Relaxed structures from a DFT study of these cases:
- Ge on In's site with added H near the interface of amorphous Al2O3 on bixbyite In2O3(001)
- Ge on In's site near the interface of amorphous Al2O3 on bixbyite In2O3(001)

They can include metastable forms and reference structures, such as a clean host or a free molecule. Learned potentials proposed many of the starting structures, and made any amorphous part.

A periodic cell (Al44HIn48O138, net moment 1 μB), relaxed in r2SCAN:
231
Lattice="10.1571 0 0 0 10.1571 0 0 0 26.5713" pbc="T T T"
O 6.506 4.066 0.09
O 1.954 4.53 0.259
O 3.877 9.495 0.326
In 2.677 7.797 0.924
In 0.072 4.996 1.037
In 0.21 9.847 1.048
In 7.879 2.717 1.085
In 7.589 7.774 1.119
In 5.284 0.597 1.222
In 2.705 2.804 1.222
In 5.348 5.458 1.236
O 9.314 1.26 2.073
O 1.19 6.456 2.111
O 6.293 9.117 2.113
O 4.209 4.052 2.196
O 4.004 6.825 2.31
O 9.065 8.676 2.445
O 1.716 9.188 2.403
O 3.663 1.359 2.536
O 8.748 4.163 2.451
O 6.787 6.363 2.509
O 6.507 1.772 2.583
O 1.408 3.63 2.712
In 7.796 0.131 3.28
In 2.66 5.296 3.268
In 9.962 2.705 3.646
In 0.471 7.77 3.625
In 4.948 2.709 3.729
In 5.507 7.787 3.663
In 2.673 0.172 3.982
In 7.792 5.249 4.037
O 8.685 1.306 4.813
O 6.457 3.7 4.825
O 9.094 6.837 4.793
O 3.997 8.759 4.77
O 6.778 9.221 4.848
O 1.302 1.696 4.89
O 3.709 4.239 4.851
O 1.726 6.381 4.862
O 9.215 4.049 5.238
O 6.311 6.458 5.221
O 1.244 9.124 5.198
O 4.09 1.397 5.259
In 2.657 2.869 6.045
In 0.008 0.43 6.071
In 7.8 2.73 6.23
In 0.144 5.624 6.21
In 2.675 7.784 6.215
In 7.719 7.784 6.209
In 5.213 10.014 6.217
In 5.248 4.924 6.252
O 6.392 1.38 7.187
O 1.259 4.083 7.181
O 4.105 6.453 7.203
O 9.161 9.108 7.175
O 9.263 1.687 7.59
O 6.819 4.131 7.566
O 8.718 6.37 7.554
O 1.336 6.837 7.647
O 6.387 8.776 7.626
O 3.608 9.223 7.568
O 4.025 3.672 7.667
O 2.188 1.622 7.808
H 2.895 2.167 8.226
In 7.765 0.163 8.417
In 2.684 5.266 8.44
In 5.594 2.715 8.786
In 0.489 2.759 8.787
In 4.871 7.791 8.763
In 9.942 7.771 8.774
In 7.766 5.263 9.109
In 2.693 0.059 9.222
O 4.028 1.726 9.946
O 9.099 3.667 9.876
O 6.419 6.831 9.851
O 1.323 8.716 9.931
O 8.73 9.208 9.944
O 6.811 1.286 9.951
O 1.717 4.128 9.99
O 3.637 6.379 9.98
O 1.242 1.337 10.341
O 6.369 4.067 10.317
O 9.194 6.433 10.348
O 4.117 9.117 10.376
In 7.784 2.715 11.304
In 0.135 4.88 11.325
In 5.249 5.602 11.3
In 2.682 7.786 11.349
In 7.726 7.793 11.301
In 0.11 9.991 11.334
In 5.212 0.536 11.353
In 2.678 2.666 11.366
O 4.136 4.024 12.183
O 6.291 9.134 12.258
O 9.178 1.371 12.396
O 1.229 6.418 12.369
O 6.801 6.365 12.623
O 6.425 1.817 12.657
O 8.752 4.12 12.655
O 4.032 6.855 12.716
O 9.094 8.763 12.667
O 1.681 9.184 12.682
O 1.351 3.635 12.758
O 3.623 1.294 12.856
In 2.728 5.253 13.4
In 7.675 0.13 13.458
In 0.398 7.734 13.828
In 4.92 2.735 13.877
In 9.988 2.727 13.941
In 5.515 7.746 13.954
In 7.868 5.313 14.168
In 2.564 0.06 14.301
O 3.806 4.234 14.831
O 8.913 6.985 14.897
O 6.976 8.964 14.912
O 4.156 9.034 15.022
O 1.066 1.412 15.098
O 6.716 3.571 15.101
O 8.683 1.128 15.221
O 5.802 1.236 15.217
O 6.097 6.144 15.27
O 2.132 6.29 15.255
O 9.341 4.171 15.351
O 1.108 8.904 15.466
Al 7.251 2.001 15.8
Al 8.003 8.08 15.972
Al 4.78 0.132 16.105
Al 10.14 0.178 16.112
O 3.347 1.163 16.282
Al 6.034 4.741 16.275
Al 3.057 4.934 16.297
O 1.601 3.875 16.434
Al 1.919 2.093 16.739
Al 0.057 4.782 16.736
Al 1.683 7.317 16.675
O 9.139 9.068 16.945
O 4.635 4.095 17.131
O 0.124 6.513 17.216
O 7.473 4.875 17.402
O 7.066 7.602 17.373
O 0.631 1.085 17.547
O 7.305 2.06 17.564
O 2.866 6.134 17.644
O 5.581 9.892 17.597
O 1.472 8.514 18.035
O 9.768 3.941 18.331
Al 8.006 3.469 18.424
Al 7.595 6.318 18.414
Al 9.876 8.132 18.375
O 2.456 2.778 18.48
Al 4.175 3.201 18.567
Al 5.86 8.296 18.589
Al 6.519 0.811 18.722
O 4.148 8.004 18.995
Al 0.761 0.706 19.283
O 5.019 1.815 19.382
Al 1.099 3.589 19.364
Al 3.379 6.232 19.399
O 6.208 6.591 19.407
Al 2.603 8.722 19.366
O 8.905 6.951 19.46
O 6.824 9.405 19.61
O 9.75 9.532 19.624
O 6.933 3.91 19.725
O 4.289 4.569 19.661
O 2.463 0.275 19.77
O 7.726 1.448 20.039
O 0.308 2.192 20.179
O 1.883 4.87 20.277
O 2.11 7.322 20.302
Al 5.946 5.312 20.6
Al 8.242 9.834 20.666
Al 3.939 1.02 20.771
Al 6.495 2.566 20.915
O 4.294 6.268 21.219
Al 8.57 6.785 21.261
Al 3.691 4.25 21.424
O 3.108 2.484 21.513
Al 9.269 2.272 21.567
Al 1.662 6.168 21.642
O 5.544 1.224 21.731
O 7.312 5.678 21.738
O 5.451 3.945 21.789
O 7.903 8.373 21.802
O 3.743 9.501 21.768
O 9.171 0.542 22.021
O 10.054 6.119 22.006
O 7.764 2.952 22.105
Al 3.991 7.727 22.191
O 0.154 3.394 22.51
O 2.508 4.684 22.711
Al 1.837 2.864 22.815
O 1.496 0.981 22.933
O 2.4 7.36 22.859
Al 6.937 4.242 23.079
Al 2.937 0.004 23.192
Al 6.946 8.299 23.34
Al 0.013 0.084 23.396
Al 9.951 4.958 23.404
Al 5.736 1.194 23.475
O 5.22 7.752 23.486
O 0.109 8.576 23.941
O 6.906 10.028 23.972
O 4.112 0.929 24.113
O 6.166 2.74 24.156
O 8.427 4.672 24.169
O 6.116 5.399 24.158
O 7.948 7.372 24.428
Al 1.754 7.718 24.533
O 1.677 3.152 24.598
O 0.851 5.878 24.562
O 2.489 9.368 24.649
O 9.502 1.065 24.775
Al 4.831 6.38 24.877
Al 2.332 4.878 25.137
O 4.114 4.608 25.313
Al 7.48 5.79 25.262
Al 7.932 0.366 25.361
O 3.135 6.83 25.437
Al 9.445 7.779 25.38
Al 0.479 2.261 25.563
Al 5.279 3.296 25.564
Al 3.231 0.495 25.734
O 6.02 6.761 26.273
O 0.874 8.085 26.312
O 8.608 9.158 26.29
O 4.23 2.031 26.417
O 1.602 1.185 26.519
O 6.95 1.193 26.498
O 9.601 3.243 26.538
O 8.788 6.351 26.532

A periodic cell (Al44HIn48O138, net moment 1 μB), relaxed in r2SCAN:
231
Lattice="10.1571 0 0 0 10.1571 0 0 0 26.5713" pbc="T T T"
O 6.507 4.059 0.098
O 1.971 4.536 0.246
O 3.894 9.492 0.329
In 2.688 7.789 0.931
In 0.22 9.851 1.042
In 7.887 2.715 1.097
In 0.097 4.982 1.061
In 7.609 7.775 1.121
In 5.301 0.595 1.231
In 2.716 2.813 1.216
In 5.356 5.455 1.242
O 9.325 1.262 2.072
O 1.21 6.459 2.118
O 6.32 9.119 2.114
O 4.212 4.056 2.215
O 4.016 6.815 2.316
O 9.081 8.68 2.443
O 1.73 9.192 2.383
O 3.672 1.365 2.522
O 8.751 4.157 2.458
O 6.803 6.361 2.502
O 6.515 1.767 2.604
O 1.383 3.658 2.663
In 7.835 0.143 3.303
In 2.667 5.271 3.299
In 0.486 7.784 3.621
In 5.527 7.785 3.648
In 4.926 2.7 3.746
In 9.984 2.697 3.658
In 2.665 0.191 3.959
In 7.803 5.248 4.033
O 4.012 8.768 4.724
O 1.353 1.735 4.822
O 6.453 3.701 4.809
O 9.113 6.836 4.782
O 6.798 9.217 4.838
O 8.75 1.29 4.85
O 3.667 4.171 4.9
O 1.739 6.384 4.863
O 9.214 4.05 5.239
O 6.335 6.46 5.212
O 1.248 9.144 5.17
O 4.101 1.367 5.263
In 0.154 0.513 6.195
In 2.689 2.737 6.205
In 7.781 2.712 6.203
In 5.248 4.92 6.216
In 0.154 5.614 6.19
In 2.68 7.838 6.165
In 7.761 7.803 6.188
In 5.234 9.995 6.187
O 4.135 6.498 7.14
O 6.341 1.382 7.175
O 1.263 4.096 7.215
O 9.191 9.143 7.166
O 8.744 6.384 7.55
O 3.65 9.233 7.531
O 1.724 1.299 7.574
O 9.103 1.746 7.634
O 6.818 4.14 7.553
O 1.337 6.887 7.603
O 6.419 8.767 7.61
O 4.033 3.692 7.673
In 2.703 5.378 8.301
In 7.755 0.17 8.387
In 0.492 2.67 8.732
In 4.878 7.821 8.74
In 5.593 2.712 8.764
In 9.945 7.814 8.75
In 2.679 0.166 9.099
In 7.785 5.267 9.078
H 2.873 3.342 9.368
O 2.137 3.848 9.784
O 6.401 6.82 9.836
O 6.809 1.289 9.94
O 4.013 1.75 9.946
O 9.257 3.712 9.928
O 3.61 6.388 9.938
O 1.328 8.759 9.893
O 8.709 9.218 9.939
O 6.423 4.062 10.303
O 9.181 6.456 10.342
O 4.095 9.161 10.315
O 1.244 1.349 10.38
In 5.218 0.529 11.313
In 7.802 2.69 11.28
In 5.238 5.581 11.266
In 2.687 7.83 11.296
In 7.697 7.803 11.282
In 0.107 9.979 11.314
In 0.005 4.942 11.444
In 2.661 2.532 11.52
O 4.129 3.999 12.18
O 6.269 9.129 12.25
O 1.227 6.424 12.344
O 9.177 1.366 12.396
O 6.422 1.808 12.642
O 6.786 6.361 12.614
O 1.295 3.668 12.697
O 8.678 4.096 12.695
O 4.024 6.862 12.671
O 9.081 8.759 12.655
O 1.678 9.177 12.681
O 3.649 1.248 12.915
In 7.662 0.124 13.449
In 2.74 5.269 13.375
In 0.387 7.739 13.818
In 4.944 2.736 13.886
In 5.503 7.737 13.939
In 9.96 2.713 13.954
In 7.83 5.321 14.191
In 2.556 0.021 14.331
O 3.757 4.198 14.812
O 8.903 6.985 14.894
O 6.97 8.954 14.902
O 4.155 9.003 15.041
O 1.064 1.413 15.091
O 6.705 3.562 15.12
O 8.678 1.125 15.221
O 5.801 1.221 15.22
O 2.128 6.288 15.24
O 9.332 4.176 15.348
O 6.056 6.124 15.268
O 1.094 8.9 15.464
Al 7.244 1.988 15.81
Al 8.001 8.086 15.972
Al 4.779 0.115 16.11
Al 10.133 0.178 16.115
O 3.337 1.137 16.285
Al 6.029 4.735 16.298
Al 3.043 4.922 16.284
O 1.587 3.867 16.433
Al 1.919 2.088 16.739
Al 0.047 4.777 16.737
Al 1.68 7.304 16.673
O 9.134 9.07 16.948
O 4.618 4.082 17.12
O 0.117 6.509 17.209
O 7.472 4.871 17.407
O 7.064 7.591 17.366
O 0.629 1.082 17.544
O 7.303 2.054 17.57
O 2.856 6.122 17.634
O 5.587 9.884 17.598
O 1.473 8.507 18.028
O 9.764 3.938 18.332
Al 8.006 3.461 18.431
Al 7.604 6.317 18.415
Al 9.878 8.134 18.377
O 2.453 2.773 18.475
Al 4.172 3.194 18.568
Al 5.861 8.287 18.59
Al 6.518 0.804 18.729
O 4.147 7.99 18.983
Al 0.766 0.705 19.283
O 5.016 1.807 19.378
Al 1.1 3.589 19.361
Al 3.36 6.218 19.396
O 6.217 6.59 19.407
Al 2.608 8.718 19.359
O 8.912 6.952 19.459
O 6.828 9.398 19.611
O 9.754 9.533 19.622
O 6.931 3.907 19.725
O 4.292 4.565 19.657
O 2.467 0.271 19.765
O 7.726 1.445 20.038
O 0.311 2.192 20.176
O 1.887 4.881 20.256
O 2.109 7.324 20.299
Al 5.951 5.314 20.602
Al 8.246 9.833 20.668
Al 3.944 1.017 20.773
Al 6.501 2.567 20.92
O 4.298 6.265 21.216
Al 8.578 6.785 21.263
Al 3.704 4.25 21.425
O 3.114 2.485 21.506
Al 9.279 2.271 21.571
Al 1.67 6.171 21.643
O 5.55 1.225 21.731
O 7.32 5.676 21.734
O 5.459 3.946 21.79
O 7.911 8.373 21.802
O 3.752 9.501 21.765
O 9.18 0.542 22.019
O 10.062 6.118 22.003
O 7.773 2.953 22.103
Al 4.002 7.726 22.192
O 0.164 3.396 22.504
O 2.51 4.686 22.697
Al 1.844 2.863 22.812
O 1.506 0.98 22.929
O 2.41 7.364 22.857
Al 6.951 4.241 23.084
Al 2.947 0.003 23.194
Al 6.957 8.3 23.344
Al 0.022 0.084 23.396
Al 9.964 4.958 23.405
Al 5.746 1.193 23.477
O 5.232 7.751 23.483
O 0.12 8.578 23.939
O 6.917 10.03 23.974
O 4.122 0.931 24.111
O 6.18 2.74 24.155
O 8.441 4.671 24.169
O 6.134 5.402 24.158
O 7.962 7.373 24.428
Al 1.766 7.719 24.535
O 1.682 3.157 24.59
O 0.865 5.883 24.553
O 2.502 9.368 24.651
O 9.512 1.069 24.772
Al 4.845 6.375 24.879
Al 2.345 4.884 25.131
O 4.125 4.602 25.294
Al 7.496 5.793 25.266
Al 7.944 0.369 25.364
O 3.149 6.827 25.432
Al 9.46 7.777 25.381
Al 0.488 2.267 25.564
Al 5.288 3.292 25.564
Al 3.244 0.493 25.739
O 6.032 6.755 26.274
O 0.89 8.082 26.306
O 8.625 9.16 26.287
O 4.241 2.031 26.417
O 1.613 1.188 26.514
O 6.961 1.195 26.501
O 9.608 3.245 26.54
O 8.804 6.351 26.534

A periodic cell (Al44HIn48O138, charge -1), relaxed in r2SCAN:
231
Lattice="10.1571 0 0 0 10.1571 0 0 0 26.5713" pbc="T T T"
O 6.513 4.082 0.067
O 1.95 4.527 0.249
O 3.879 9.496 0.311
In 2.673 7.802 0.928
In 7.877 2.722 1.083
In 0.074 4.993 1.051
In 7.594 7.777 1.124
In 0.208 9.852 1.05
In 5.282 0.598 1.221
In 2.705 2.808 1.225
In 5.354 5.464 1.243
O 9.31 1.268 2.061
O 1.192 6.465 2.104
O 6.293 9.12 2.105
O 4.212 4.052 2.186
O 4.006 6.829 2.302
O 8.741 4.167 2.445
O 9.067 8.682 2.437
O 1.718 9.193 2.391
O 3.662 1.362 2.526
O 6.792 6.368 2.505
O 6.506 1.779 2.571
O 1.398 3.644 2.697
In 7.795 0.136 3.283
In 2.662 5.304 3.272
In 9.96 2.709 3.648
In 0.469 7.775 3.628
In 4.95 2.712 3.731
In 5.505 7.793 3.667
In 2.672 0.177 3.982
In 7.791 5.253 4.042
O 8.685 1.31 4.811
O 6.459 3.703 4.824
O 3.711 4.244 4.845
O 9.091 6.842 4.79
O 3.993 8.765 4.766
O 6.774 9.227 4.845
O 1.302 1.702 4.88
O 1.723 6.384 4.86
O 9.217 4.053 5.233
O 6.309 6.463 5.217
O 1.242 9.128 5.191
O 4.089 1.405 5.253
In 2.652 2.876 6.041
In 0.008 0.433 6.073
In 7.8 2.734 6.234
In 0.142 5.627 6.212
In 2.673 7.79 6.216
In 7.718 7.789 6.211
In 5.21 10.022 6.219
In 5.247 4.931 6.253
O 6.387 1.386 7.192
O 1.255 4.086 7.184
O 4.104 6.459 7.205
O 9.16 9.111 7.18
O 9.258 1.692 7.591
O 6.814 4.136 7.568
O 8.718 6.372 7.555
O 6.387 8.781 7.628
O 3.607 9.228 7.57
O 4.02 3.676 7.668
O 1.337 6.841 7.651
O 2.191 1.629 7.809
H 2.9 2.178 8.22
In 7.763 0.168 8.418
In 2.681 5.27 8.441
In 5.589 2.719 8.787
In 0.487 2.762 8.786
In 4.87 7.795 8.762
In 9.941 7.777 8.773
In 7.765 5.266 9.107
In 2.688 0.063 9.22
O 9.098 3.671 9.883
O 6.417 6.834 9.857
O 1.319 8.719 9.941
O 6.808 1.287 9.96
O 4.027 1.73 9.957
O 1.716 4.133 9.999
O 3.636 6.38 9.988
O 8.725 9.214 9.952
O 1.239 1.343 10.347
O 6.367 4.069 10.324
O 9.191 6.44 10.355
O 4.114 9.12 10.381
In 7.783 2.717 11.304
In 0.134 4.887 11.322
In 5.246 5.605 11.297
In 2.679 7.789 11.348
In 7.722 7.797 11.298
In 0.105 9.996 11.331
In 5.212 0.537 11.35
In 2.674 2.67 11.366
O 4.137 4.027 12.193
O 6.284 9.134 12.268
O 9.179 1.375 12.408
O 1.225 6.42 12.379
O 6.797 6.371 12.631
O 6.427 1.818 12.668
O 8.752 4.123 12.663
O 4.027 6.861 12.725
O 9.086 8.769 12.675
O 1.674 9.186 12.691
O 1.354 3.639 12.771
O 3.621 1.299 12.87
In 2.728 5.257 13.399
In 7.675 0.132 13.456
In 0.391 7.739 13.825
In 4.918 2.742 13.872
In 9.987 2.732 13.939
In 5.512 7.754 13.951
In 7.867 5.32 14.166
In 2.561 0.063 14.298
O 3.814 4.249 14.839
O 8.91 6.989 14.91
O 6.968 8.976 14.921
O 4.148 9.036 15.036
O 1.065 1.415 15.108
O 6.716 3.577 15.105
O 8.68 1.129 15.232
O 5.792 1.248 15.231
O 6.096 6.157 15.28
O 2.125 6.29 15.263
O 9.339 4.173 15.359
O 1.104 8.903 15.475
Al 7.247 2.005 15.8
Al 7.995 8.087 15.973
Al 4.773 0.138 16.111
Al 10.134 0.182 16.114
O 3.344 1.168 16.305
Al 6.024 4.746 16.27
Al 3.053 4.944 16.298
O 1.6 3.88 16.444
Al 1.913 2.095 16.74
Al 0.057 4.791 16.735
Al 1.678 7.33 16.67
O 9.134 9.071 16.951
O 4.632 4.101 17.138
O 0.124 6.52 17.225
O 7.463 4.883 17.403
O 7.061 7.611 17.379
O 0.623 1.089 17.551
O 7.302 2.063 17.567
O 2.864 6.143 17.646
O 5.576 9.895 17.603
O 1.468 8.52 18.04
O 9.761 3.947 18.33
Al 8 3.478 18.416
Al 7.589 6.324 18.413
Al 9.873 8.132 18.375
O 2.449 2.778 18.486
Al 4.168 3.2 18.565
Al 5.854 8.3 18.591
Al 6.517 0.813 18.722
O 4.144 8.008 19.002
Al 0.756 0.707 19.283
O 5.016 1.817 19.383
Al 1.092 3.592 19.359
Al 3.363 6.23 19.401
O 6.202 6.593 19.406
Al 2.6 8.726 19.369
O 8.899 6.954 19.461
O 6.819 9.408 19.614
O 9.746 9.533 19.627
O 6.927 3.909 19.722
O 4.282 4.568 19.662
O 2.458 0.279 19.772
O 7.722 1.447 20.042
O 0.302 2.195 20.176
O 1.872 4.884 20.259
O 2.104 7.328 20.305
Al 5.941 5.313 20.596
Al 8.238 9.834 20.668
Al 3.936 1.022 20.77
Al 6.49 2.567 20.913
O 4.289 6.268 21.218
Al 8.565 6.787 21.261
Al 3.692 4.252 21.422
O 3.105 2.487 21.509
Al 9.262 2.272 21.562
Al 1.656 6.169 21.642
O 5.54 1.225 21.73
O 7.308 5.676 21.73
O 5.448 3.946 21.785
O 7.898 8.373 21.8
O 3.739 9.502 21.762
O 9.167 0.544 22.019
O 10.048 6.119 22.002
O 7.759 2.953 22.101
Al 3.985 7.728 22.19
O 0.147 3.397 22.5
O 2.498 4.688 22.691
Al 1.829 2.867 22.807
O 1.492 0.983 22.921
O 2.394 7.364 22.856
Al 6.934 4.243 23.079
Al 2.932 0.005 23.188
Al 6.942 8.299 23.342
Al 0.01 0.086 23.395
Al 9.945 4.957 23.404
Al 5.734 1.195 23.474
O 5.216 7.757 23.479
O 0.101 8.578 23.931
O 6.905 10.031 23.967
O 4.107 0.931 24.103
O 6.161 2.744 24.147
O 6.113 5.406 24.145
O 8.421 4.67 24.164
O 7.945 7.367 24.422
O 0.849 5.877 24.55
Al 1.747 7.721 24.535
O 1.67 3.158 24.584
O 2.483 9.372 24.642
O 9.501 1.072 24.767
Al 4.826 6.375 24.875
Al 2.329 4.885 25.137
O 4.108 4.603 25.287
Al 7.471 5.784 25.269
Al 7.932 0.371 25.359
O 3.13 6.825 25.424
Al 9.438 7.778 25.377
Al 0.479 2.268 25.562
Al 5.276 3.298 25.559
Al 3.228 0.501 25.731
O 6.013 6.76 26.263
O 0.873 8.08 26.295
O 8.606 9.161 26.28
O 4.229 2.036 26.407
O 1.604 1.19 26.505
O 6.943 1.205 26.482
O 9.596 3.251 26.527
O 8.785 6.353 26.526

A periodic cell (Al44HIn48O138, charge -1), relaxed in r2SCAN:
231
Lattice="10.1571 0 0 0 10.1571 0 0 0 26.5713" pbc="T T T"
O 6.511 4.074 0.077
O 1.965 4.53 0.235
O 3.894 9.492 0.315
In 2.683 7.792 0.934
In 0.217 9.855 1.044
In 7.884 2.72 1.095
In 0.097 4.981 1.069
In 7.612 7.778 1.125
In 5.298 0.595 1.23
In 2.715 2.816 1.219
In 5.361 5.46 1.247
O 9.32 1.269 2.06
O 1.212 6.465 2.109
O 6.319 9.122 2.105
O 4.213 4.055 2.203
O 4.017 6.818 2.307
O 8.745 4.161 2.449
O 9.083 8.686 2.434
O 1.73 9.196 2.372
O 3.67 1.366 2.513
O 6.806 6.365 2.496
O 6.512 1.773 2.591
O 1.376 3.668 2.652
In 7.832 0.148 3.305
In 2.668 5.277 3.303
In 0.484 7.787 3.622
In 4.926 2.703 3.747
In 9.982 2.702 3.66
In 5.524 7.789 3.652
In 2.664 0.195 3.96
In 7.801 5.251 4.036
O 4.006 8.773 4.717
O 8.748 1.294 4.844
O 1.353 1.74 4.813
O 6.453 3.704 4.804
O 9.109 6.84 4.775
O 6.793 9.222 4.832
O 3.667 4.174 4.892
O 1.736 6.389 4.857
O 9.214 4.053 5.232
O 6.331 6.464 5.206
O 1.244 9.149 5.162
O 4.1 1.372 5.255
In 0.152 0.515 6.196
In 2.687 2.741 6.206
In 7.778 2.716 6.205
In 5.245 4.926 6.218
In 0.151 5.617 6.192
In 2.677 7.843 6.165
In 7.76 7.806 6.189
In 5.231 10.001 6.189
O 4.131 6.503 7.139
O 6.337 1.387 7.176
O 1.261 4.099 7.213
O 9.19 9.145 7.166
O 8.742 6.386 7.546
O 3.648 9.239 7.529
O 1.722 1.302 7.569
O 9.099 1.749 7.63
O 6.814 4.144 7.551
O 1.335 6.894 7.601
O 6.418 8.771 7.608
O 4.028 3.697 7.671
In 2.698 5.384 8.305
In 7.753 0.174 8.388
In 0.488 2.675 8.729
In 4.877 7.824 8.739
In 5.588 2.716 8.764
In 9.944 7.816 8.751
In 2.676 0.17 9.098
In 7.784 5.269 9.077
H 2.873 3.348 9.374
O 2.136 3.852 9.79
O 6.4 6.822 9.838
O 6.806 1.29 9.944
O 9.252 3.715 9.93
O 3.61 6.389 9.944
O 1.325 8.764 9.898
O 8.704 9.223 9.943
O 4.009 1.753 9.953
O 6.419 4.063 10.307
O 9.178 6.462 10.345
O 4.093 9.162 10.317
O 1.239 1.355 10.381
In 5.218 0.53 11.31
In 7.802 2.693 11.278
In 5.235 5.583 11.264
In 2.683 7.832 11.294
In 7.693 7.806 11.278
In 0.102 9.985 11.31
In 0.01 4.945 11.438
In 2.656 2.53 11.523
O 4.13 4 12.188
O 6.263 9.129 12.258
O 9.179 1.37 12.406
O 1.225 6.428 12.355
O 6.782 6.366 12.621
O 6.425 1.808 12.65
O 1.3 3.671 12.711
O 8.681 4.1 12.7
O 4.02 6.867 12.68
O 9.073 8.764 12.661
O 1.671 9.182 12.688
O 3.648 1.252 12.929
In 7.662 0.126 13.445
In 2.74 5.272 13.374
In 0.379 7.744 13.813
In 4.945 2.744 13.879
In 5.5 7.746 13.936
In 9.961 2.719 13.952
In 7.832 5.329 14.187
In 2.554 0.023 14.328
O 3.769 4.215 14.821
O 8.901 6.99 14.91
O 6.962 8.967 14.911
O 1.064 1.416 15.104
O 6.708 3.568 15.125
O 4.147 9.006 15.057
O 8.677 1.126 15.234
O 5.792 1.234 15.234
O 6.059 6.138 15.278
O 2.125 6.288 15.251
O 9.332 4.178 15.357
O 1.091 8.899 15.474
Al 7.242 1.992 15.81
Al 7.993 8.094 15.973
Al 4.773 0.122 16.116
Al 10.128 0.183 16.116
O 3.336 1.143 16.311
Al 6.021 4.74 16.29
Al 3.042 4.934 16.285
O 1.59 3.874 16.447
Al 1.914 2.09 16.74
Al 0.051 4.787 16.737
Al 1.677 7.32 16.667
O 9.13 9.073 16.955
O 4.618 4.089 17.129
O 0.12 6.517 17.221
O 7.463 4.879 17.409
O 7.059 7.603 17.372
O 0.622 1.087 17.551
O 7.303 2.058 17.573
O 2.858 6.133 17.638
O 5.582 9.889 17.605
O 1.472 8.515 18.033
O 9.758 3.946 18.334
Al 8.001 3.471 18.423
Al 7.597 6.324 18.413
Al 9.877 8.133 18.375
O 2.448 2.772 18.484
Al 4.166 3.194 18.566
Al 5.856 8.293 18.592
Al 6.518 0.807 18.729
O 4.145 7.997 18.994
Al 0.762 0.706 19.284
O 5.015 1.811 19.381
Al 1.094 3.592 19.358
Al 3.352 6.218 19.396
O 6.211 6.592 19.407
Al 2.605 8.722 19.363
O 8.906 6.955 19.46
O 6.824 9.401 19.615
O 9.751 9.533 19.626
O 6.927 3.905 19.724
O 4.286 4.564 19.659
O 2.463 0.275 19.769
O 7.724 1.444 20.043
O 0.306 2.194 20.174
O 1.877 4.889 20.247
O 2.104 7.328 20.301
Al 5.946 5.313 20.598
Al 8.243 9.832 20.669
Al 3.941 1.019 20.772
Al 6.495 2.566 20.918
O 4.292 6.264 21.216
Al 8.572 6.786 21.262
Al 3.701 4.251 21.423
O 3.111 2.488 21.505
Al 9.27 2.271 21.564
Al 1.663 6.171 21.642
O 5.546 1.225 21.731
O 7.316 5.675 21.728
O 5.455 3.946 21.787
O 7.906 8.373 21.801
O 3.747 9.502 21.762
O 9.175 0.542 22.018
O 10.055 6.117 22
O 7.767 2.953 22.101
Al 3.995 7.727 22.19
O 0.156 3.398 22.495
O 2.502 4.688 22.684
Al 1.836 2.865 22.805
O 1.501 0.981 22.918
O 2.403 7.366 22.854
Al 6.945 4.242 23.082
Al 2.941 0.004 23.19
Al 6.952 8.3 23.345
Al 0.019 0.086 23.395
Al 9.957 4.957 23.403
Al 5.742 1.194 23.476
O 5.227 7.756 23.477
O 0.112 8.578 23.93
O 6.915 10.032 23.969
O 4.117 0.932 24.104
O 6.173 2.743 24.148
O 6.129 5.408 24.146
O 8.433 4.67 24.164
O 7.957 7.369 24.422
O 0.861 5.88 24.543
Al 1.759 7.721 24.536
O 1.675 3.159 24.578
O 2.495 9.371 24.644
O 9.51 1.075 24.765
Al 4.838 6.371 24.877
Al 2.34 4.887 25.127
O 4.119 4.598 25.272
Al 7.485 5.788 25.271
Al 7.942 0.374 25.362
O 3.143 6.823 25.421
Al 9.452 7.777 25.378
Al 0.486 2.272 25.563
Al 5.284 3.294 25.561
Al 3.24 0.498 25.736
O 6.024 6.755 26.264
O 0.887 8.078 26.292
O 8.621 9.163 26.277
O 4.238 2.034 26.407
O 1.612 1.191 26.502
O 6.953 1.206 26.487
O 9.602 3.252 26.529
O 8.799 6.353 26.527
